Relaxed surfaces of AlGePo (P-3m1)

Miller indices refer to the conventional cell with roughly a = 4.1 Å, c = 12.9 Å. A slab's termination, or an adsorbate's site, needn't be the most stable one. Unless it was free, the lattice is the bulk crystal's, which may come from another functional.

A (0001) slab (2 Al, 2 Ge and 2 Po atoms), relaxed in r2SCAN+rVV10:
6
Lattice="4.1255 0 0 -2.0628 3.5728 0 0 0 22.7319" pbc="T T F"
Po 0 0 7.156
Al 2.063 1.191 8.513
Ge 2.063 1.191 10.966
Ge 0 2.382 11.765
Al 0 2.382 14.219
Po 0 0 15.576

A (0001) slab (4 Al, 4 Ge and 4 Po atoms), relaxed in r2SCAN+rVV10 with the first 8 atoms held:
12
Lattice="4.1255 0 0 -2.0628 3.5728 0 0 0 35.4402" pbc="T T F"
Ge 2.063 1.191 10.967
Ge 0 2.382 11.765
Al 0 2.382 14.22
Po 0 0 15.582
Po 0 0 19.858
Al 2.063 1.191 21.22
Ge 2.063 1.191 23.675
Ge 0 2.382 24.474
Po 0 0 7.156
Al 2.063 1.191 8.513
Al 0 2.382 26.928
Po 0 0 28.284
